Relaxed point defects in Sm2NiMnO6 (P21/c)

Each is one defect in a periodic cell, named by the atoms that it adds and removes. Nearby atoms may have rearranged, and its site needn't be the most stable one. Unless it was free, the lattice is the bulk crystal's, which may come from another functional.

One interstitial O atom (Mn2Ni2O13Sm4, net moment 10 μB), relaxed in r2SCAN+U with the lattice free:
21
Lattice="5.5107 -0.0687 0.089 10.9492 5.4633 0.153 0.1604 -0.0343 7.6702" pbc="T T T"
O 3.155 1.096 0.18
O 9.857 3.69 0.439
O 4.398 0.962 0.832
O 7.808 2.914 1.906
O 0.723 0.162 2.009
Sm 5.578 2.518 2.031
Sm 13.903 5.074 2.189
O 4.076 1.062 3.582
O 10.013 3.923 3.594
Mn 5.66 -0.028 3.906
Ni 8.354 2.72 3.913
O 6.701 1.55 4.274
O 12.636 4.359 4.312
Sm 2.854 0.331 5.623
O 8.882 2.585 5.865
Sm 11.158 3.028 5.886
O 16.111 5.291 5.919
O 6.761 1.754 7.317
O 12.873 4.263 7.334
Mn 8.311 2.79 7.668
Ni 11.334 5.38 7.799
